Relaxed point defects in TaZn2Cu3O6 (C2/m)

Each is one defect in a periodic cell, named by the atoms that it adds and removes. Nearby atoms may have rearranged, and its site needn't be the most stable one. Unless it was free, the lattice is the bulk crystal's, which may come from another functional.

Zn in place of one O atom (Cu24O47Ta8Zn17, charge -3, atomic moments summing to 0.8 μB), loosely relaxed in r2SCAN:
96
Lattice="10.709 0 -0.0002 -1.7891 9.2521 5.7826 -1.7891 -9.2521 5.7826" pbc="T T T"
Ta 5.372 -0.045 0.059
Ta 0.107 0.06 0.266
O 9.788 -1.547 1.005
Zn 2.462 -1.394 0.969
O 9.731 1.576 1.002
O 4.54 -1.474 1.095
O 7.114 -0.076 1.058
O 4.75 1.464 1.11
Zn 2.185 0.93 1.913
Cu 9.716 -1.548 2.843
Cu -0.155 1.099 2.792
Cu 7.093 3.18 2.846
Cu 1.762 -3.279 2.913
Cu 7.265 -3.079 2.858
Cu 7.13 -0.092 2.876
Cu 4.412 1.559 2.922
Cu 1.727 3.155 2.926
Cu 3.842 -0.965 2.978
Cu 1.355 -0.783 3.118
O 7.084 -6.06 4.642
O -0.848 -4.614 4.626
O -0.955 1.424 4.586
O -0.833 4.65 4.636
O 1.848 6.05 4.648
O 7.118 6.081 4.64
O 1.638 -6.241 4.687
O 4.489 -4.651 4.663
O 7.083 -3.121 4.683
O -1.076 -1.523 4.68
O 4.474 -1.519 4.739
O 7.139 -0.007 4.703
O 7.107 3.134 4.675
O 4.554 4.619 4.657
O 1.739 -3.145 4.751
O 4.414 1.553 4.775
O 1.75 3.078 4.769
O 1.738 -0.088 4.969
Zn 0.762 -7.997 5.307
Ta 0.834 -4.688 5.629
Ta 6.22 -4.629 5.632
Ta 3.569 -0.034 5.616
Ta 8.908 0.03 5.6
Ta 0.911 4.668 5.558
Zn 6.264 -7.761 5.739
Ta 6.239 4.641 5.662
Zn -1.763 6.217 5.719
Zn 6.313 7.753 5.663
Zn 3.572 -6.214 5.767
Zn 8.891 -6.169 5.794
Zn 3.544 -3.114 5.847
Zn 6.226 1.533 5.824
Zn -1.779 3.084 5.778
Zn 3.568 6.192 5.83
Zn -1.817 -3.035 5.885
Zn 6.25 -1.529 5.894
Zn 0.897 1.538 5.923
Zn 3.555 3.075 5.938
Zn 0.928 -1.541 6.078
O 7.95 4.643 6.749
O 5.422 -6.008 6.81
O 2.549 -4.706 6.766
O 7.905 -4.587 6.768
O 5.396 -3.174 6.782
O 0.038 -3.111 6.78
O -0.221 0.012 6.821
O 5.211 0.011 6.85
O 8.057 1.477 6.761
O 0.028 3.152 6.77
O 5.436 3.177 6.798
O 2.566 4.634 6.798
O 0.047 5.915 6.831
O 5.425 6.025 6.814
O -0.095 -5.747 6.903
O 2.824 -1.503 6.889
O 8.055 -1.405 6.882
O 2.763 1.427 6.871
Cu 2.635 -4.701 8.606
Cu 8.001 -4.563 8.592
Cu 0.033 -3.137 8.614
Cu 5.369 -3.125 8.603
Cu 0.001 -0.056 8.605
Cu 7.818 1.47 8.584
Cu -0.04 3.145 8.611
Cu 5.427 3.057 8.617
Cu 2.555 4.562 8.624
Cu 8.006 4.68 8.579
Cu 2.815 -1.533 8.708
Cu -2.684 -1.386 8.748
Cu 5.427 0.035 8.696
Cu 2.799 1.464 8.697
O 0.344 0.031 10.354
O -2.883 1.502 10.409
O 2.711 -1.515 10.533
O 5.551 0.004 10.537
O 2.724 1.472 10.527
O -2.702 -1.37 10.601

Zn in place of one Ta atom (Cu24O48Ta7Zn17, charge -3), loosely relaxed in r2SCAN:
96
Lattice="10.709 0 -0.0002 -1.7891 9.2521 5.7826 -1.7891 -9.2521 5.7826" pbc="T T T"
O 4.479 -1.484 1.028
O 4.481 1.483 1.028
O 9.78 -1.598 1.062
O 1.787 0 1.087
O 6.983 -0.001 1.102
O 9.776 1.595 1.061
Cu 1.774 -3.076 2.94
Cu 7.144 -3.079 2.895
Cu 9.771 -1.579 2.863
Cu 4.41 -1.53 2.862
Cu 1.811 -0.001 2.888
Cu 7.129 0.002 2.912
Cu 4.412 1.529 2.863
Cu 9.766 1.577 2.862
Cu 1.776 3.079 2.939
Cu 7.143 3.073 2.897
O 7.051 -6.016 4.645
O 7.051 6.013 4.645
O 1.747 -6.063 4.71
O -0.804 -4.607 4.726
O 4.542 -4.618 4.718
O 7.091 -3.126 4.728
O -0.965 -1.459 4.703
O 4.389 -1.457 4.697
O 1.862 -0.001 4.736
O 7.208 0 4.742
O -0.966 1.456 4.702
O 4.39 1.456 4.697
O 7.09 3.124 4.73
O -0.805 4.606 4.727
O 4.542 4.616 4.719
O 1.747 6.062 4.71
O 1.745 -3.12 4.766
O 1.745 3.119 4.765
Zn 0.793 -7.788 5.789
Zn 6.338 -7.788 5.765
Zn 8.919 -6.285 5.781
Zn 3.565 -6.171 5.782
Ta 0.871 -4.662 5.778
Ta 6.26 -4.661 5.779
Zn -1.789 -3.082 5.781
Zn 3.566 -3.09 5.779
Zn 0.887 -1.546 5.779
Zn 6.243 -1.545 5.78
Ta 3.565 0 5.78
Ta 8.919 -0.001 5.78
Zn 0.886 1.546 5.778
Zn 6.244 1.544 5.783
Zn -1.788 3.08 5.78
Zn 3.565 3.09 5.779
Ta 0.871 4.661 5.777
Ta 6.261 4.661 5.776
Zn 3.566 6.17 5.78
Zn 8.92 6.284 5.775
Zn 0.793 7.788 5.79
Zn 6.338 7.788 5.772
O 5.385 -6.061 6.848
O 2.592 -4.617 6.838
O 7.939 -4.61 6.831
O 0.043 -3.126 6.828
O 5.388 -3.12 6.792
O -0.076 0 6.815
O 5.27 0 6.823
O 0.042 3.126 6.829
O 5.387 3.122 6.792
O 2.592 4.617 6.838
O 7.938 4.609 6.83
O 5.387 6.064 6.845
O 0.083 -6.013 6.912
O 2.742 -1.456 6.863
O 8.095 -1.459 6.856
O 2.741 1.456 6.862
O 8.096 1.458 6.857
O 0.082 6.013 6.913
Cu 5.355 -3.077 8.618
Cu 0.007 0.002 8.646
Cu 5.357 3.081 8.618
Cu -2.68 -4.627 8.671
Cu 2.672 -4.626 8.67
Cu -0.013 -3.078 8.661
Cu -2.635 -1.587 8.695
Cu 2.722 -1.526 8.697
Cu 5.319 -0.002 8.672
Cu 2.72 1.527 8.697
Cu -2.637 1.584 8.696
Cu -0.011 3.075 8.661
Cu -2.682 4.626 8.67
Cu 2.673 4.626 8.67
O -2.645 -1.599 10.495
O 2.648 -1.484 10.531
O 0.147 0.001 10.457
O 5.342 -0.002 10.471
O 2.651 1.484 10.531
O -2.647 1.598 10.498
Ta 1.777 0 11.561
Zn 7.13 -0.002 11.56

Ta in place of one O atom (Cu24O47Ta9Zn16, charge +1, atomic moments summing to 1.6 μB), loosely relaxed in r2SCAN:
96
Lattice="10.709 0 -0.0002 -1.7891 9.2521 5.7826 -1.7891 -9.2521 5.7826" pbc="T T T"
O 6.927 0.056 0.946
O 9.932 -1.413 1.044
O 4.424 -1.29 1.105
O 1.72 0.006 1.127
O 9.936 1.451 1.053
Ta 3.587 0.45 1.637
Cu 4.399 -4.485 2.83
Cu 1.902 -3.081 2.824
Cu 6.837 0.131 2.806
Cu 2.116 2.942 2.822
Cu 9.77 -4.648 2.912
Cu 4.625 -1.725 2.936
Cu -0.841 -1.531 2.852
Cu -0.875 1.512 2.871
Cu 4.413 4.642 2.908
Cu 7.081 -3.121 2.955
Cu 1.371 -0.142 2.982
Cu 7.138 3.096 2.957
Cu 4.65 2.019 3.257
O 1.69 -5.897 4.484
O 4.636 -4.469 4.621
O 7.177 0.022 4.622
O 1.79 3.109 4.641
O 1.844 6.043 4.619
O -0.849 -4.636 4.738
O 1.763 -3.097 4.673
O -1.002 -1.508 4.652
O 1.903 -0.042 4.738
O -0.974 1.514 4.684
O 4.593 4.577 4.743
O -0.828 4.684 4.685
O 7.1 -6.132 4.825
O 7.088 -3.133 4.785
O 4.424 -1.473 4.752
O 7.097 3.16 4.784
O 7.095 6.15 4.811
O 4.433 7.606 4.769
O 4.466 1.518 5.042
Zn 1.08 -7.594 5.184
Zn 0.856 7.56 5.523
Ta 8.848 -0.023 5.61
Ta 0.902 4.566 5.563
Ta 0.904 -4.622 5.7
Zn 0.866 -1.561 5.747
Zn 0.871 1.505 5.742
Ta 6.139 -4.634 5.767
Zn 3.549 -3.144 5.791
Zn 8.895 -3.11 5.816
Zn 6.232 -1.586 5.838
Ta 3.558 -0.057 5.821
Zn -1.798 3.077 5.838
Ta 6.258 4.632 5.782
Zn 3.602 6.107 5.815
Zn 6.209 -7.655 5.873
Zn -1.771 -6.104 5.913
Zn -1.762 6.163 5.907
Zn 6.236 1.532 6.018
Zn 3.568 3.063 6.042
Zn 6.224 7.71 5.961
O -0.114 -0.018 6.674
O 0.087 3.164 6.703
Zn 3.326 -6.566 6.841
O 0.128 -6.083 6.783
O 2.564 -4.638 6.828
O 7.906 -4.597 6.846
O 0.043 -3.121 6.76
O 8.074 -1.403 6.815
O 8.081 1.438 6.815
O 2.566 4.655 6.785
O 0.138 6.089 6.754
O 5.341 -6.087 6.892
O 5.366 -3.215 6.924
O 2.753 -1.5 6.898
O 5.284 -0.105 6.902
O 2.627 1.421 6.872
O 7.977 4.628 6.864
O 5.39 6.095 6.912
O 5.444 3.241 6.97
Cu 0.061 -0.183 8.461
Cu 0.125 3.24 8.5
Cu 0.133 -3.098 8.578
Cu 7.953 -1.458 8.64
Cu 8.003 1.459 8.64
Cu 7.913 -4.546 8.657
Cu 2.678 -1.68 8.71
Cu 5.387 -0.115 8.711
Cu 2.492 1.534 8.671
Cu 5.354 -3.074 8.753
Cu 5.43 3.171 8.788
O 0.068 -0.251 10.267
O -2.744 -1.461 10.486
O 5.384 0.032 10.532
O -2.634 1.451 10.479
O 2.59 1.653 10.477
Ta 1.835 0.058 11.121
Ta 7.084 0.043 11.423

Ta in place of one O atom (Cu24O47Ta9Zn16, charge +3), loosely relaxed in r2SCAN:
96
Lattice="10.709 0 -0.0002 -1.7891 9.2521 5.7826 -1.7891 -9.2521 5.7826" pbc="T T T"
O 9.932 -1.38 1.049
O 6.897 0.074 0.971
O 4.557 -1.339 1.144
O 9.931 1.398 1.06
O 2.088 0.157 1.162
Ta 3.83 0.261 1.952
Cu 1.89 -3.068 2.791
Cu 6.912 0.117 2.821
Cu 2.016 3.039 2.811
Cu 7.082 -3.165 2.929
Cu -0.796 -1.463 2.869
Cu 1.421 -0.049 2.948
Cu -0.824 1.473 2.886
Cu 7.169 3.165 2.928
Cu 4.671 -1.959 2.965
Cu 4.735 2.216 3.179
O 1.757 -6.101 4.623
O 4.637 -4.449 4.604
O 1.763 -3.133 4.625
O 7.209 0.03 4.633
O 1.787 3.135 4.638
O 1.814 6.085 4.633
O -0.834 -4.662 4.711
O -0.953 -1.487 4.679
O 4.42 -1.485 4.734
O 1.858 -0.041 4.745
O -0.93 1.508 4.707
O 4.598 4.549 4.697
O -0.838 4.663 4.694
O 7.087 -6.14 4.802
O 7.117 -3.123 4.756
O 4.398 1.462 4.838
O 7.095 3.143 4.75
O 7.083 6.146 4.805
Zn 0.851 -7.63 5.444
Zn 0.834 7.604 5.52
Ta 0.922 -4.618 5.591
Ta 0.884 4.567 5.593
Ta 6.169 -4.611 5.733
Ta 8.884 -0.016 5.671
Zn 3.587 6.045 5.735
Zn -1.799 -3.106 5.824
Zn 3.561 -3.138 5.815
Zn 0.856 -1.565 5.822
Zn 6.255 -1.565 5.824
Ta 3.541 -0.054 5.8
Zn 0.88 1.516 5.783
Zn -1.787 3.067 5.835
Ta 6.267 4.609 5.771
Zn 6.169 -7.616 5.891
Zn -1.777 -6.108 5.949
Zn 6.241 1.523 5.894
Zn -1.774 6.161 5.897
Zn 3.573 3.046 5.984
Zn 6.194 7.667 6.008
Zn 3.339 -6.49 6.715
O 0.124 6.142 6.735
O 0.133 -6.125 6.757
O 2.546 -4.606 6.805
O 7.915 -4.602 6.84
O 0.057 -3.194 6.76
O 8.077 -1.41 6.829
O -0.114 -0.004 6.769
O 5.272 -0.049 6.835
O 8.078 1.449 6.815
O 0.099 3.2 6.777
O 2.566 4.639 6.778
O 7.963 4.616 6.849
O 5.337 -6.053 6.871
O 5.39 -3.195 6.903
O 2.721 -1.51 6.863
O 2.676 1.43 6.876
O 5.426 3.19 6.914
O 5.356 6.061 6.886
Cu 0.096 -3.159 8.583
Cu 5.353 -0.055 8.648
Cu 0.062 -0.049 8.573
Cu 7.93 1.476 8.639
Cu 0.123 3.135 8.598
Cu 2.625 4.72 8.599
Cu 7.927 -4.557 8.658
Cu 2.609 -4.538 8.656
Cu 5.36 -3.087 8.74
Cu 2.674 -1.668 8.682
Cu 7.922 -1.441 8.655
Cu 2.491 1.555 8.689
Cu 5.409 3.118 8.75
Cu 7.995 4.56 8.675
O 0.007 -0.076 10.411
O 2.633 -1.646 10.521
O -2.764 -1.42 10.507
O 5.237 0.015 10.479
O -2.762 1.455 10.482
O 2.516 1.638 10.521
Ta 1.828 0.009 11.124
Ta 6.912 0.036 11.318

Ta in place of one O atom (Cu24O47Ta9Zn16, charge +5), loosely relaxed in r2SCAN:
96
Lattice="10.709 0 -0.0002 -1.7891 9.2521 5.7826 -1.7891 -9.2521 5.7826" pbc="T T T"
O 9.869 -1.405 1.011
O 6.981 0.001 1.013
O 9.87 1.406 1.01
O 4.444 -1.274 1.358
O 4.441 1.271 1.358
Cu 1.394 -0.002 2.25
Cu 7.144 0.001 2.835
Cu 9.78 -4.624 2.904
Cu 7.246 -3.222 2.866
Cu 1.678 -3.141 2.931
Cu 4.931 -2.478 2.86
Cu -0.753 -1.452 2.856
Ta 3.918 -0.001 2.86
Cu -0.752 1.453 2.855
Cu 4.93 2.476 2.858
Cu 1.676 3.146 2.931
Cu 7.245 3.222 2.866
Cu 9.781 4.623 2.904
O 2.357 -0.001 4.104
O 4.518 -1.313 4.394
O 4.515 1.313 4.395
O 7.029 -6.119 4.669
O -0.862 -4.646 4.739
O 4.524 -4.62 4.684
O 7.149 -3.155 4.695
O -0.831 -1.458 4.705
O 7.307 -0.001 4.657
O -0.832 1.456 4.705
O 7.149 3.154 4.695
O -0.863 4.645 4.739
O 4.524 4.621 4.684
O 7.03 6.118 4.669
O 1.725 -6.2 4.814
O 1.709 -3.16 4.765
O 1.709 3.159 4.765
O 1.725 6.201 4.814
Ta 0.847 -4.694 5.718
Ta 6.269 -4.617 5.703
Zn 6.304 -1.542 5.741
Ta -1.743 0 5.717
Zn 6.302 1.542 5.739
Ta 6.269 4.617 5.702
Ta 0.845 4.692 5.716
Zn 8.892 -6.171 5.834
Zn 3.551 -6.096 5.761
Zn 3.535 -3.151 5.773
Ta 3.543 0 5.771
Zn 3.536 3.15 5.769
Zn 3.551 6.095 5.764
Zn 8.892 6.171 5.836
Zn 6.187 -7.666 5.907
Zn -1.772 -3.09 5.858
Zn -1.773 3.091 5.857
Zn 6.187 7.667 5.907
Zn 0.799 -1.657 5.959
Zn 0.799 1.658 5.958
Zn 0.723 -7.83 6.076
Zn 0.725 7.828 6.073
O 5.352 -3.1 6.739
O 2.706 -1.446 6.718
O 5.254 0 6.679
O 2.706 1.447 6.718
O 5.352 3.1 6.739
O 5.35 -6.06 6.82
O 2.548 -4.624 6.841
O 8.137 -1.449 6.829
O 8.137 1.449 6.828
O 2.547 4.623 6.84
O 5.351 6.061 6.82
O 0.008 -6.106 6.887
O 7.861 -4.65 6.859
O 0.02 -3.26 6.915
O -0.012 0 6.864
O 0.019 3.259 6.915
O 7.861 4.651 6.86
O 0.009 6.105 6.886
Cu 5.223 -0.001 8.539
Cu 2.634 -4.46 8.65
Cu 5.279 -3.055 8.597
Cu 2.621 -1.558 8.615
Cu 2.62 1.557 8.615
Cu 5.279 3.056 8.597
Cu 2.632 4.459 8.649
Cu -0.045 -3.108 8.748
Cu -2.58 -1.46 8.682
Cu -0.063 0 8.743
Cu -2.578 1.459 8.681
Cu -0.044 3.107 8.748
O 5.256 -0.001 10.386
O 2.503 -1.516 10.49
O -2.699 -1.449 10.537
O -2.698 1.447 10.536
O 2.503 1.515 10.489
O -0.023 0 10.635
Ta 6.935 0.001 11.264
Ta 1.76 0 11.38

Ta in place of one O atom (Cu24O47Ta9Zn16, charge +7), loosely relaxed in r2SCAN:
96
Lattice="10.709 0 -0.0002 -1.7891 9.2521 5.7826 -1.7891 -9.2521 5.7826" pbc="T T T"
O 9.876 -1.403 1.028
O 7.052 -0.005 1.008
O 9.804 1.4 1.033
O 2.061 0.075 1.395
O 4.561 -0.838 1.466
Cu 7.274 -3.366 2.846
Cu 1.831 -3.054 2.845
Cu 7.164 3.146 2.836
Cu 4.53 -4.43 2.853
Cu 9.772 -1.47 2.864
Ta 3.232 -0.435 2.872
Cu 7.246 -0.018 2.865
Cu 0.793 0.374 2.891
Cu 9.557 1.635 2.865
Cu 1.676 3.104 2.856
Cu 5.45 -1.939 2.977
O 4.024 0.952 3.868
Cu 4.087 2.761 4.104
O 4.124 -1.537 4.392
O 1.84 -0.164 4.514
O 4.656 -4.557 4.647
O 1.694 -3.23 4.645
O 4.664 4.486 4.572
O -0.77 -4.675 4.7
O 7.145 -3.202 4.673
O -0.948 -1.462 4.695
O 7.28 -0.004 4.707
O -0.952 1.495 4.705
O 1.647 3.149 4.677
O 7.157 3.101 4.671
O 1.797 6.146 4.73
O 7.079 6.153 4.678
O 1.75 -6.215 4.771
O 7.095 -6.083 4.755
O -0.836 4.724 4.754
Zn 3.598 -6.032 5.496
Zn 3.567 -3.128 5.622
Ta 6.404 4.623 5.636
Zn 3.626 5.879 5.55
Zn 0.814 7.704 5.621
Zn 0.791 -7.726 5.699
Zn -1.763 -3.104 5.7
Zn 0.844 -1.614 5.68
Zn 6.381 -1.551 5.713
Ta 0.879 4.598 5.685
Zn 6.186 -7.624 5.807
Zn -1.796 -6.151 5.811
Ta 0.866 -4.639 5.819
Ta 3.484 -0.061 5.792
Ta -1.721 -0.017 5.845
Zn 6.425 1.543 5.791
Zn 0.836 1.595 5.754
Zn -1.724 3.09 5.818
Ta 6.275 -4.599 5.873
Zn -1.715 6.215 5.918
Zn 6.24 7.59 6.05
O 5.235 0.063 6.558
O 2.649 -4.619 6.714
O 2.731 -1.495 6.749
O 0.052 -6.154 6.827
O 5.29 -6.063 6.788
O 0.065 -3.175 6.845
O 5.407 -3.024 6.752
O 0.003 0.014 6.838
O 2.674 1.413 6.777
O 5.572 3.09 6.849
O 7.961 4.647 6.826
O 2.598 4.702 6.821
O 5.35 5.946 6.781
O 0.143 6.216 6.824
O 7.965 -4.595 6.863
O 8.121 -1.458 6.856
O 8.17 1.483 6.867
Zn 3.668 3.104 6.877
O 0.109 3.254 6.898
Cu 5.256 -0.004 8.449
Cu 2.887 -4.509 8.512
Cu 5.34 -3.003 8.607
Cu 2.688 -1.619 8.604
Cu 8.003 -4.534 8.696
Cu 0.008 -3.082 8.673
Cu -2.688 -1.485 8.685
Cu 0.074 0.035 8.714
Cu 2.457 1.333 8.665
Cu -2.636 1.521 8.696
Cu -0.003 3.04 8.714
Cu 5.567 3.1 8.716
Cu 8.023 4.561 8.661
O 5.266 0.017 10.305
O 2.583 -1.669 10.472
O -2.754 -1.39 10.531
O -2.754 1.441 10.539
O 2.505 1.454 10.545
O 0.089 -0.001 10.632
Ta 6.846 0.031 11.291
Ta 1.908 -0.177 11.367

Ta in place of one O atom (Cu24O47Ta9Zn16, charge -1), loosely relaxed in r2SCAN:
96
Lattice="10.709 0 -0.0002 -1.7891 9.2521 5.7826 -1.7891 -9.2521 5.7826" pbc="T T T"
O 6.977 0.041 0.938
O 9.928 -1.427 1.021
O 9.967 1.473 1.039
O 4.422 -1.374 1.145
O 1.755 -0.05 1.081
Ta 3.663 0.458 1.538
Cu 4.398 -4.503 2.84
Cu 1.872 -3.072 2.836
Cu -0.823 -1.511 2.831
Cu 6.824 0.143 2.781
Cu 2.206 2.724 2.837
Cu 9.776 -4.619 2.922
Cu -0.845 1.532 2.852
Cu 4.424 4.61 2.923
Cu 7.064 -3.122 2.969
Cu 4.587 -1.722 2.968
Cu 1.453 -0.023 2.961
Cu 7.091 3.065 2.983
Cu 4.6 1.985 3.273
O 1.611 -5.779 4.451
O 4.613 -4.485 4.638
O -1.017 -1.489 4.628
O 7.147 0.034 4.606
O 1.835 5.969 4.601
O 1.742 -3.065 4.687
O -0.998 1.519 4.659
O 1.768 3.083 4.66
O -0.833 4.672 4.686
O 7.105 -6.115 4.835
O -0.878 -4.597 4.752
O 7.06 -3.128 4.794
O 4.403 -1.474 4.78
O 1.907 -0.033 4.751
O 7.081 3.154 4.81
O 4.572 4.587 4.765
O 7.097 6.13 4.805
O 4.482 7.633 4.817
O 4.482 1.5 5.09
Zn 1.179 -7.547 5.154
Zn 0.869 7.55 5.537
Ta 8.822 -0.012 5.576
Ta 0.91 4.555 5.577
Zn 0.865 -1.541 5.707
Zn 0.869 1.511 5.746
Zn 6.202 -7.686 5.83
Ta 0.886 -4.618 5.78
Ta 6.112 -4.644 5.795
Zn 3.516 -3.132 5.764
Zn 8.871 -3.093 5.789
Zn 6.211 -1.582 5.836
Zn 8.897 3.09 5.812
Ta 6.235 4.651 5.801
Zn 3.573 6.186 5.833
Zn -1.772 -6.097 5.891
Ta 3.541 -0.051 5.863
Zn -1.766 6.162 5.881
Zn 6.217 7.734 5.938
Zn 6.237 1.535 6.049
Zn 3.574 3.077 6.007
O -0.137 0.001 6.629
O 0.023 -3.068 6.746
O 0.047 3.136 6.694
Zn 3.333 -6.623 6.831
O 0.078 -6.026 6.837
O 2.575 -4.634 6.837
O 7.89 -4.58 6.848
O 8.063 -1.399 6.794
O 8.089 1.436 6.815
O 2.566 4.656 6.792
O 0.122 6.071 6.762
O 5.366 -6.082 6.924
O 5.344 -3.199 6.921
O 2.756 -1.489 6.95
O 5.289 -0.114 6.92
O 2.621 1.44 6.88
O 7.972 4.633 6.87
O 5.4 6.077 6.935
O 5.442 3.231 6.983
Cu 0.029 -0.279 8.399
Cu 0.027 3.295 8.481
Cu 0.132 -3.066 8.568
Cu 7.976 -1.482 8.623
Cu -2.63 1.464 8.644
Cu 7.904 -4.536 8.659
Cu 5.308 -3.055 8.749
Cu 5.377 -0.131 8.726
Cu 2.578 1.575 8.678
Cu 2.73 -1.68 8.765
Cu 5.411 3.178 8.799
O 0.164 -0.535 10.149
O -2.741 -1.482 10.464
O 5.462 0.051 10.529
O -2.578 1.453 10.478
O 2.666 1.68 10.469
Ta 1.746 0.135 11.154
Ta 7.157 0.047 11.456

Ta in place of one O atom (Cu24O47Ta9Zn16, charge -3), loosely relaxed in r2SCAN:
96
Lattice="10.709 0 -0.0002 -1.7891 9.2521 5.7826 -1.7891 -9.2521 5.7826" pbc="T T T"
O 7.132 -0.035 0.859
O 9.937 -1.48 1.005
O 9.983 1.499 1.039
O 4.355 -1.526 1.096
O 1.752 -0.161 1.128
Ta 3.763 0.398 1.602
Cu 6.232 0.295 2.699
Cu 2.45 2.484 2.713
Cu 4.378 -4.514 2.826
Cu 1.83 -3.094 2.823
Cu -0.773 -1.559 2.82
Cu 9.806 -4.529 2.887
Cu -0.792 1.558 2.855
Cu 4.373 4.502 2.929
Cu 7.055 -3.115 2.958
Cu 4.581 -1.756 2.967
Cu 1.512 0.064 2.989
Cu 7.03 2.953 2.983
Cu 4.657 1.936 3.332
O 1.531 -5.811 4.487
O 4.589 -4.49 4.625
O -1.007 -1.453 4.61
O 7.171 0.018 4.595
O 1.707 3.102 4.622
O -0.853 4.66 4.646
O 1.813 5.996 4.58
O -0.903 -4.518 4.707
O 1.716 -3.045 4.672
O -0.993 1.53 4.66
O 7.109 -6.109 4.822
O 7.035 -3.118 4.777
O 4.358 -1.485 4.801
O 1.902 -0.017 4.794
O 7.083 3.139 4.819
O 4.565 4.593 4.78
O 7.108 6.101 4.77
O 4.473 7.58 4.806
O 4.45 1.499 5.173
Zn 1.233 -7.55 5.312
Ta 0.896 4.562 5.54
Zn 0.929 7.576 5.542
Ta 8.804 0.002 5.566
Zn 0.843 -1.508 5.687
Ta -1.665 -9.223 5.779
Zn 6.285 -7.708 5.838
Zn -1.781 -6.074 5.808
Ta 0.844 -4.595 5.808
Ta 6.083 -4.646 5.799
Zn 3.486 -3.13 5.753
Zn 8.849 -3.068 5.78
Zn 6.215 -1.553 5.773
Zn 0.856 1.531 5.771
Zn 8.896 3.091 5.82
Ta 6.225 4.634 5.804
Zn -1.738 6.159 5.826
Zn 6.291 7.693 5.845
Ta 3.531 -0.068 5.911
Zn 3.566 6.176 5.877
Zn 6.251 1.521 6.031
Zn 3.529 3.079 5.956
O 0.006 -3 6.735
O -0.153 0.015 6.67
O 0.029 3.16 6.714
O 2.546 -4.612 6.826
O 7.865 -4.554 6.814
O 8.065 -1.408 6.79
O 8.088 1.445 6.842
O 2.55 4.623 6.775
O 7.983 4.644 6.844
O 0.1 6.039 6.755
Zn 3.29 -6.635 6.89
O 5.403 -6.083 6.923
O -0.09 -5.829 6.898
O 5.321 -3.191 6.896
O 5.304 -0.135 6.932
O 2.581 1.445 6.906
O 5.418 6.07 6.932
O 2.725 -1.506 6.974
O 5.448 3.224 6.985
Cu 0.047 -0.224 8.447
Cu -0.067 3.311 8.505
Cu 7.894 -4.537 8.622
Cu 0.106 -3.003 8.556
Cu 8.029 -1.483 8.617
Cu 5.31 -3.064 8.72
Cu 5.466 -0.129 8.729
Cu -2.561 1.469 8.678
Cu 2.606 1.635 8.692
Cu 2.691 -1.734 8.768
Cu 5.398 3.17 8.791
O 0.256 -0.386 10.214
O -2.676 -1.469 10.453
O 5.578 0.041 10.523
O -2.52 1.447 10.522
O 2.703 1.722 10.48
Ta 1.922 0.142 11.196

Ta in place of one O atom (Cu24O47Ta9Zn16, charge +2, atomic moments summing to 0.8 μB), loosely relaxed in r2SCAN:
96
Lattice="10.709 0 -0.0002 -1.7891 9.2521 5.7826 -1.7891 -9.2521 5.7826" pbc="T T T"
O 6.943 0.023 1.012
O 9.895 1.481 1.017
O 9.831 -1.469 1.053
O 4.091 -0.637 1.226
O 1.503 -0.062 1.173
Ta 3.026 1.183 1.488
Cu 1.863 -3.021 2.83
Cu 9.769 1.546 2.841
Cu 7.189 -3.162 2.923
Cu -0.885 -1.602 2.876
Cu 6.988 0.045 2.853
Cu 2.009 3.246 2.912
Cu 4.455 4.634 2.895
Cu -0.914 -4.715 2.956
Cu 4.307 -1.134 2.984
Cu 1.46 -0.331 3.033
Cu 7.278 3.095 2.954
Cu 4.835 1.854 3.147
O 1.75 -5.981 4.493
O 4.626 -4.483 4.645
O 1.777 -3.129 4.666
O -0.93 -1.563 4.691
O 7.182 -0.017 4.668
O -0.96 1.469 4.66
O 1.796 3.164 4.723
O 4.608 4.562 4.725
O -0.821 4.673 4.693
O 1.797 6.063 4.669
O 4.303 -7.6 4.767
O 7.064 -6.146 4.751
O -0.77 -4.776 4.805
O 7.188 -3.159 4.754
O 4.424 -1.45 4.781
O 1.908 -0.079 4.795
O 7.121 3.149 4.772
O 7.076 6.113 4.771
O 4.46 1.453 4.938
O 4.289 7.725 4.858
Ta 1.037 -4.631 5.626
Ta 8.895 -0.061 5.623
Zn 0.864 7.648 5.613
Ta 6.193 -4.603 5.709
Zn 0.897 1.505 5.674
Ta 0.863 4.617 5.69
Zn 3.605 6.041 5.691
Zn 6.203 -7.673 5.837
Zn 8.879 -6.177 5.777
Zn 3.631 -3.09 5.804
Zn 6.268 -1.576 5.784
Zn -1.797 3.039 5.811
Ta 6.284 4.611 5.81
Zn -1.803 6.158 5.839
Zn -1.755 -3.146 5.881
Zn 0.912 -1.588 5.856
Ta 3.559 -0.023 5.926
Zn 6.253 1.504 5.938
Zn 3.586 3.068 5.917
Zn 6.165 7.679 5.915
O -0.09 -0.005 6.679
O 0.059 3.12 6.707
Zn 3.515 -6.463 6.834
O 7.97 -4.668 6.825
O 2.638 -4.622 6.816
O 0.093 -3.258 6.798
O 8.114 -1.448 6.824
O 8.094 1.412 6.798
O 2.578 4.68 6.804
O 0.101 6.143 6.783
O 0.415 -6.34 6.87
O 5.472 -6.072 6.892
O 5.447 -3.188 6.893
O 2.748 -1.537 6.95
O 5.296 -0.094 6.916
O 2.671 1.465 6.909
O 5.429 3.175 6.905
O 7.973 4.623 6.897
O 5.358 6.071 6.875
Cu 0.099 -0.232 8.445
Cu 0.186 3.188 8.502
Cu 7.987 -4.631 8.649
Cu 0.114 -3.203 8.622
Cu 7.963 -1.505 8.645
Cu 7.92 1.436 8.612
Cu 2.639 4.679 8.629
Cu 5.397 -3.066 8.72
Cu 5.362 -0.12 8.727
Cu 2.527 1.676 8.716
Cu 5.371 3.12 8.72
Cu 2.605 -1.666 8.778
O 0.151 -0.338 10.229
O -2.735 1.417 10.449
Zn -0.737 1.455 10.419
O -2.742 -1.459 10.487
O 5.304 -0.019 10.548
Ta 1.752 0.156 11.399
Ta 7.015 -0.025 11.465
